Relaxed structures: P63mc MgTe(11-20) on Pnma Sr2Ge(001)

2 cells of MgTe(11-20) on 3 of Sr2Ge(001), with [1-100] along [100]; the film is strained by +3.7% and +2.8% in the plane and −2.7% along its normal. The learned potential PET-MAD placed the film on the substrate, for up to three pairs of terminations. DFT then relaxed up to 6 Å on each side of the interface, with the rest of the substrate held and the rest of the film rigid, and the same atoms of each slab alone.

The interface (30 Ge, 32 Mg, 60 Sr and 32 Te atoms), relaxed in r2SCAN+rVV10:
154
Lattice="0 8.1103 0 -15.4207 0 0 0 0 53.76" pbc="T T F"
Sr -11.565 3.68 7.013
Sr -6.424 3.68 7.013
Sr -1.284 3.68 7.013
Sr -14.143 7.034 7.655
Sr -9.003 7.034 7.655
Sr -3.863 7.034 7.655
Ge -14.139 2.035 7.811
Ge -8.999 2.035 7.811
Ge -3.858 2.035 7.811
Sr -11.569 1.112 9.412
Sr -6.429 1.112 9.412
Sr -1.289 1.112 9.412
Ge -11.574 6.03 9.451
Ge -6.433 6.03 9.451
Ge -1.293 6.03 9.451
Sr -14.139 3.962 10.261
Sr -8.998 3.962 10.261
Sr -3.858 3.962 10.261
Sr -14.136 7.96 11.701
Sr -8.995 7.96 11.701
Sr -3.855 7.96 11.701
Ge -11.566 2.056 12.403
Ge -6.425 2.056 12.403
Ge -1.285 2.056 12.403
Sr -11.566 5.287 12.625
Sr -6.425 5.287 12.625
Sr -1.285 5.287 12.625
Sr -14.136 2.823 14.13
Sr -8.995 2.823 14.13
Sr -3.855 2.823 14.13
Ge -14.136 6.054 14.352
Ge -8.995 6.054 14.352
Ge -3.855 6.054 14.352
Sr -11.566 0.151 15.054
Sr -6.425 0.151 15.054
Sr -1.285 0.151 15.054
Sr -11.566 4.206 16.486
Sr -6.425 4.206 16.486
Sr -1.285 4.206 16.486
Ge -14.136 1.999 17.188
Ge -8.995 1.999 17.188
Ge -3.855 1.999 17.188
Sr -14.136 6.878 17.41
Sr -8.995 6.878 17.41
Sr -3.855 6.878 17.41
Sr -11.566 1.232 18.915
Sr -6.425 1.232 18.915
Sr -1.285 1.232 18.915
Ge -11.566 6.111 19.137
Ge -6.425 6.111 19.137
Ge -1.285 6.111 19.137
Sr -14.136 3.904 19.839
Sr -8.995 3.904 19.839
Sr -3.855 3.904 19.839
Sr -14.136 7.96 21.27
Sr -8.995 7.96 21.27
Sr -3.855 7.96 21.27
Ge -11.566 2.056 21.973
Ge -6.425 2.056 21.973
Ge -1.285 2.056 21.973
Sr -11.566 5.287 22.194
Sr -6.425 5.287 22.194
Sr -1.285 5.287 22.194
Sr -14.136 2.823 23.7
Sr -8.995 2.823 23.7
Sr -3.855 2.823 23.7
Ge -14.136 6.054 23.921
Ge -8.995 6.054 23.921
Ge -3.855 6.054 23.921
Sr -11.587 0.102 24.566
Sr -6.353 0.128 24.621
Sr -1.323 0.155 24.613
Sr -6.415 4.029 26.004
Sr -1.31 4.017 26.075
Sr -11.554 4.213 26.092
Ge -3.869 1.897 26.707
Ge -14.247 1.975 26.758
Ge -8.967 2.054 26.823
Sr -14.23 6.844 27.024
Sr -8.944 6.905 26.982
Sr -3.825 6.856 26.991
Sr -11.649 1.215 28.274
Ge -6.333 5.787 28.48
Ge -11.538 6.071 28.614
Sr -6.523 1.136 28.675
Sr -1.247 1.176 28.722
Ge -1.403 5.729 28.669
Sr -3.916 3.909 29.19
Sr -8.988 4.325 29.731
Sr -13.997 4.498 29.912
Mg -5.753 6.733 30.789
Mg -2.32 6.762 30.93
Mg -11.01 7.18 30.951
Te -3.894 1.163 31.079
Te -11.609 2.156 31.275
Te -15.04 7.555 31.361
Te -8.25 7.744 31.564
Mg -13.782 1.44 32.723
Te -4.222 5.642 33.079
Mg -3.326 2.883 33.205
Te -7.985 3.403 33.212
Te -0.399 3.357 33.239
Te -11.92 5.888 33.416
Mg -7.398 6.057 33.543
Mg -10.713 3.365 33.596
Mg -14.744 5.976 33.591
Mg -3.479 7.171 35.43
Te -12.222 1.825 35.512
Mg -7.198 2.019 35.483
Te -4.353 1.767 35.567
Mg -15.134 1.929 35.607
Mg -11.062 7.328 35.615
Te -0.629 7.366 35.629
Te -8.252 7.51 35.746
Mg -11.161 3.26 37.797
Te -8.312 3.289 37.799
Mg -3.45 3.26 37.797
Te -0.602 3.289 37.799
Mg -15.016 5.943 37.796
Te -12.168 5.914 37.798
Mg -7.305 5.943 37.796
Te -4.457 5.914 37.798
Mg -15.016 1.888 40.011
Te -12.168 1.859 40.013
Mg -7.305 1.888 40.011
Te -4.457 1.859 40.013
Mg -11.161 7.315 40.012
Te -8.312 7.345 40.014
Mg -3.45 7.315 40.012
Te -0.602 7.345 40.014
Mg -11.161 3.26 42.227
Te -8.312 3.289 42.228
Mg -3.45 3.26 42.227
Te -0.602 3.289 42.228
Mg -15.016 5.943 42.226
Te -12.168 5.914 42.228
Mg -7.305 5.943 42.226
Te -4.457 5.914 42.228
Mg -15.023 1.91 44.509
Te -12.147 1.867 44.467
Mg -7.313 1.91 44.509
Te -4.436 1.867 44.467
Mg -11.172 7.298 44.508
Te -8.296 7.343 44.459
Mg -3.462 7.298 44.508
Te -0.585 7.343 44.459
Mg -10.815 3.713 46.081
Mg -3.105 3.713 46.081
Mg -14.67 5.499 46.072
Mg -6.96 5.499 46.072
Te -8.23 3.2 46.782
Te -0.519 3.2 46.782
Te -12.088 6.011 46.785
Te -4.378 6.011 46.785

The strained slab of P63mc MgTe(11-20) alone (32 Mg and 32 Te atoms), relaxed in r2SCAN+rVV10:
64
Lattice="0 8.1103 0 -15.4207 0 0 0 0 28.8" pbc="T T F"
Te -12.1 1.972 6.519
Te -4.394 1.973 6.521
Te -8.242 7.278 6.524
Te -0.533 7.282 6.522
Mg -10.824 7.789 7.24
Mg -3.115 7.792 7.24
Mg -14.678 1.462 7.253
Mg -6.973 1.463 7.253
Mg -11.181 3.27 8.788
Mg -3.472 3.271 8.789
Mg -15.034 5.981 8.787
Mg -7.323 5.979 8.789
Te -8.308 3.307 8.864
Te -0.598 3.306 8.865
Te -12.16 5.945 8.854
Te -4.45 5.945 8.852
Mg -15.043 1.913 11.114
Te -12.188 1.877 11.059
Mg -7.331 1.913 11.115
Te -4.476 1.877 11.06
Mg -11.19 7.331 11.111
Mg -3.479 7.33 11.111
Te -8.335 7.368 11.06
Te -0.624 7.367 11.06
Mg -11.218 3.28 13.293
Te -8.37 3.31 13.294
Mg -3.508 3.28 13.293
Te -0.66 3.31 13.294
Te -12.225 5.935 13.294
Te -4.515 5.935 13.294
Mg -15.074 5.964 13.292
Mg -7.363 5.964 13.292
Mg -15.074 1.909 15.507
Te -12.225 1.88 15.508
Mg -7.363 1.909 15.507
Te -4.515 1.88 15.508
Mg -11.218 7.336 15.508
Mg -3.508 7.336 15.508
Te -8.37 7.365 15.509
Te -0.66 7.365 15.509
Mg -11.218 3.28 17.722
Te -8.37 3.31 17.724
Mg -3.508 3.28 17.722
Te -0.66 3.31 17.724
Te -12.225 5.935 17.723
Te -4.515 5.935 17.723
Mg -15.074 5.964 17.721
Mg -7.363 5.964 17.721
Mg -15.081 1.931 20.005
Te -12.204 1.887 19.962
Mg -7.37 1.931 20.005
Te -4.494 1.887 19.962
Mg -11.23 7.319 20.003
Mg -3.519 7.319 20.003
Te -8.354 7.364 19.954
Te -0.643 7.364 19.954
Mg -10.873 3.733 21.576
Mg -3.163 3.733 21.576
Mg -14.728 5.52 21.567
Mg -7.018 5.52 21.567
Te -8.288 3.22 22.278
Te -0.577 3.22 22.278
Te -12.146 6.032 22.281
Te -4.435 6.032 22.281
